Relaxed point defects in InSe (Pnnm)

Each is one defect in a periodic cell, named by the atoms that it adds and removes. Nearby atoms may have rearranged, and its site needn't be the most stable one. Unless it was free, the lattice is the bulk crystal's, which may come from another functional.

One Se vacancy (In24Se23, charge -4), relaxed in r2SCAN+rVV10:
47
Lattice="9.212 0 -4.1258 0 -11.0743 0 -9.212 0 -8.2517" pbc="T T T"
Se -2.345 -9.471 -10.367
Se 2.244 -9.26 -10.352
In -1.763 -6.906 -10.405
In -2.779 -4.283 -10.324
Se -2.209 -1.687 -10.337
Se 2.309 -1.71 -10.275
In 1.757 -4.381 -10.207
In -5.655 -6.975 -9.777
In -4.451 -9.464 -8.394
In -8.61 -9.797 -8.257
In 0.527 -9.71 -8.343
Se -9.153 -3.919 -8.254
In 4.016 -1.302 -8.288
Se 4.53 -7.158 -8.215
Se -0.143 -7.148 -8.25
Se -4.455 -3.979 -8.242
Se -0.083 -3.848 -8.163
In -5.021 -1.277 -8.209
In -0.569 -1.243 -8.227
In -5.753 -6.701 -6.688
Se -2.533 -9.36 -6.306
Se 2.158 -9.395 -6.199
In -1.843 -6.839 -6.16
In 2.852 -6.825 -6.175
In 1.666 -4.258 -6.155
In -2.743 -4.177 -6.192
In 6.46 -4.197 -6.158
Se 2.385 -1.692 -6.154
Se -2.345 -1.546 -6.149
In 5.147 -9.809 -4.164
In -4.182 -9.744 -4.223
Se 4.575 -7.225 -4.17
Se 9.099 -7.228 -4.219
In 0.426 -9.718 -4.11
Se -0.147 -7.13 -4.124
Se -4.478 -3.852 -4.101
Se 4.696 -3.912 -4.119
Se -0.003 -3.848 -4.111
In -0.551 -1.277 -4.139
In 8.795 -1.345 -4.108
In 4.03 -1.331 -4.009
Se -2.402 -9.489 -2.164
Se 2.163 -9.42 -2.149
In -1.951 -6.89 -2.067
In 1.854 -4.548 -2.086
Se 2.363 -1.832 -2.007
Se -2.213 -1.624 -2.009

One interstitial Se atom (In24Se25, charge -2), loosely relaxed in r2SCAN+rVV10:
49
Lattice="9.212 0 -4.1258 0 -11.0743 0 -9.212 0 -8.2517" pbc="T T T"
Se -2.279 -1.758 -10.445
In 1.936 -4.254 -10.258
Se -2.49 -9.661 -10.229
Se 2.057 -9.517 -10.178
In -1.473 -7.303 -10.234
Se 2.144 -1.615 -10.057
Se -2.95 -5.449 -9.572
In -8.682 -9.797 -8.255
In -0.6 -1.529 -8.335
Se 4.484 -7.286 -8.157
Se 0.062 -4.058 -8.163
Se -8.886 -3.864 -8.24
Se 4.662 -3.935 -8.185
In 0.426 -9.998 -8.07
In -4.205 -9.884 -8.147
In 3.99 -1.389 -8.13
In -5.401 -1.321 -8.06
Se -4.923 -7.384 -7.98
Se -0.01 -7.383 -8.049
Se -5.056 -3.871 -7.913
In -2.939 -4.339 -6.393
Se 6.822 -9.496 -6.166
Se -2.332 -1.766 -6.238
Se 2.184 -1.636 -6.16
Se -2.455 -9.535 -6.134
Se 2.238 -9.511 -6.115
In -1.897 -6.937 -6.127
In 2.742 -6.906 -6.095
In 1.764 -4.265 -6.083
In 6.295 -4.25 -6.082
In -6.605 -6.958 -5.929
Se 9.109 -7.233 -4.185
In -0.619 -1.376 -4.183
In 8.695 -1.305 -4.188
In 0.483 -9.854 -4.087
In 5.077 -9.825 -4.131
Se -0.11 -7.284 -4.127
Se 4.532 -7.246 -4.097
Se -0.022 -3.948 -4.066
Se 4.088 -3.902 -4.149
In 3.892 -1.294 -4.091
In -4.159 -9.869 -4.045
In 6.835 -4.131 -3.356
In -1.94 -6.889 -2.16
In 1.965 -4.22 -2.228
Se 2.212 -9.43 -2.051
Se -2.267 -1.64 -2.075
In 2.902 -6.857 -1.954
Se 2.225 -1.576 -1.987

One interstitial Se atom (In24Se25, charge -4), loosely relaxed in r2SCAN+rVV10:
49
Lattice="9.212 0 -4.1258 0 -11.0743 0 -9.212 0 -8.2517" pbc="T T T"
Se -2.157 -9.593 -10.568
Se -2.171 -1.582 -10.573
In -2.059 -6.936 -10.464
In -2.511 -4.182 -10.45
Se 2.346 -1.619 -10.266
Se 2.157 -9.461 -10.24
In 2.244 -7.024 -9.275
In 2.184 -4.073 -9.32
In -3.958 -9.845 -8.5
Se -4.194 -7.274 -8.51
Se -4.375 -3.776 -8.536
In -8.739 -9.691 -8.279
Se -0.332 -7.283 -8.27
Se -0.463 -3.926 -8.318
In -5.175 -1.318 -8.288
In -0.702 -1.33 -8.332
In 0.421 -9.848 -8.191
In 4.122 -1.299 -8.203
Se 4.697 -7.163 -8.089
Se -6.554 -5.592 -7.177
In 1.773 -4.313 -6.47
In -2.809 -4.159 -6.37
Se -2.439 -9.506 -6.225
Se 2.233 -9.47 -6.207
In -2.165 -6.877 -6.163
Se 2.344 -1.693 -6.194
Se -2.384 -1.541 -6.228
In 6.732 -4.161 -6.042
In 2.827 -6.863 -5.908
Se 0.001 -3.896 -4.365
In 8.804 -1.279 -4.36
Se -0.15 -7.178 -4.263
In -0.513 -1.292 -4.274
In -4.144 -9.764 -4.156
In 5.151 -9.822 -4.225
Se 4.755 -3.936 -4.201
In 4.133 -1.377 -4.181
In 0.516 -9.734 -4.097
Se -4.327 -3.818 -4.128
Se 4.627 -7.244 -3.994
In 1.737 -4.199 -2.285
Se -2.344 -9.474 -2.175
In -1.912 -6.879 -2.217
Se -2.266 -1.543 -2.2
Se 2.275 -9.359 -2.061
Se 2.335 -1.594 -2.148
In 2.79 -6.747 -1.671
Se -0.093 -3.873 -0.285
Se -0.165 -7.16 -0.17

One interstitial Se atom (In24Se25, charge +3, atomic moments summing to 0.7 μB), loosely relaxed in r2SCAN+rVV10:
49
Lattice="9.212 0 -4.1258 0 -11.0743 0 -9.212 0 -8.2517" pbc="T T T"
In -2.694 -4.286 -10.521
In 1.432 -3.906 -10.464
Se -2.325 -9.476 -10.43
Se 2.247 -9.675 -10.33
In -1.785 -6.913 -10.336
Se -2.218 -1.69 -10.344
In 2.669 -7.251 -9.74
In -4.326 -9.952 -8.778
Se 0.123 -7.298 -8.391
Se -4.202 -3.96 -8.276
In -5.078 -1.486 -8.269
In -0.565 -1.357 -8.27
In 0.614 -9.929 -8.219
In -8.719 -9.751 -8.245
Se 0.092 -3.945 -8.249
In 4.189 -1.364 -8.232
Se 4.632 -7.206 -8.102
Se -6.372 -5.681 -7.608
Se -4.046 -7.701 -7.46
Se -2.464 -9.208 -6.36
In 6.352 -4.249 -6.265
Se 2.328 -9.423 -6.187
In -1.362 -6.712 -6.181
In 1.886 -4.232 -6.198
Se 2.434 -1.674 -6.224
Se -6.736 -1.61 -6.222
Se -2.221 -1.596 -6.211
In 2.928 -6.834 -6.078
In -2.65 -4.216 -6.083
In 5.178 -9.821 -4.271
Se -4.534 -3.958 -4.228
Se 0.036 -3.862 -4.246
Se 4.698 -3.909 -4.176
In -0.53 -1.29 -4.161
In 4.119 -1.338 -4.151
In 8.549 -1.202 -4.244
In 0.762 -9.89 -4.085
In -4.035 -9.816 -4.139
Se 9.131 -7.189 -4.142
Se 0.106 -7.302 -4.009
Se 4.59 -7.237 -4.04
In 2.478 -6.766 -2.452
Se -2.299 -1.65 -2.187
Se -2.305 -9.428 -2.144
In -1.792 -6.846 -2.054
In 1.651 -4.137 -2.143
Se 2.421 -1.662 -2.063
Se 2.392 -9.351 -1.917
Se -0.167 -3.802 -0.161
